Relaxed point defects in Y7ScO12 (C2/c)

Each is one defect in a periodic cell, named by the atoms that it adds and removes. Nearby atoms may have rearranged, and its site needn't be the most stable one. Unless it was free, the lattice is the bulk crystal's, which may come from another functional.

One interstitial H atom (HO24Sc2Y14, net moment 1 μB), relaxed in r2SCAN with the lattice free:
41
Lattice="-7.431 -5.2688 -0.015 7.4157 -5.2472 0.0072 -7.4419 -21.0373 7.4781" pbc="T T T"
O -5.424 -6.37 0.015
Y 3.434 -5.211 0.223
O -1.704 -6.55 0.294
O 1.544 -6.56 0.341
Y -5.91 -7.961 1.471
Y -1.875 -13.535 1.837
O -0.285 -11.888 1.845
O 0.198 -9.029 1.762
O -3.4 -11.897 1.864
O -7.412 -9.578 1.916
O 3.727 -9.635 1.863
Y -1.859 -8.157 1.852
Y -5.305 -13.231 2.006
O -3.995 -8.975 2.035
H -4.518 -18.043 3.377
O -2.071 -17.083 3.437
O -5.224 -17.376 3.472
Y -7.192 -15.761 3.515
O 1.689 -16.846 3.621
Y -3.711 -10.542 3.702
Sc -3.625 -15.662 3.783
O -9.109 -14.731 3.788
Y -0.261 -15.783 3.952
O -5.387 -14.509 4.03
O -2.09 -14.304 4.005
O -3.5 -22.481 5.434
O -4.023 -19.629 5.379
Y -2.126 -18.368 5.361
Y -5.591 -23.349 5.541
O -0.045 -21.991 5.516
O -7.164 -19.644 5.614
O -7.674 -22.486 5.733
O -11.114 -21.996 5.73
Y -5.583 -18.089 5.849
Y -1.632 -23.603 5.864
O -5.798 -24.955 7.104
Y -10.981 -26.221 7.21
O -9.113 -24.824 7.206
Y -14.802 -26.233 7.449
O -2.034 -25.189 7.417
Sc -7.495 -26.293 7.459
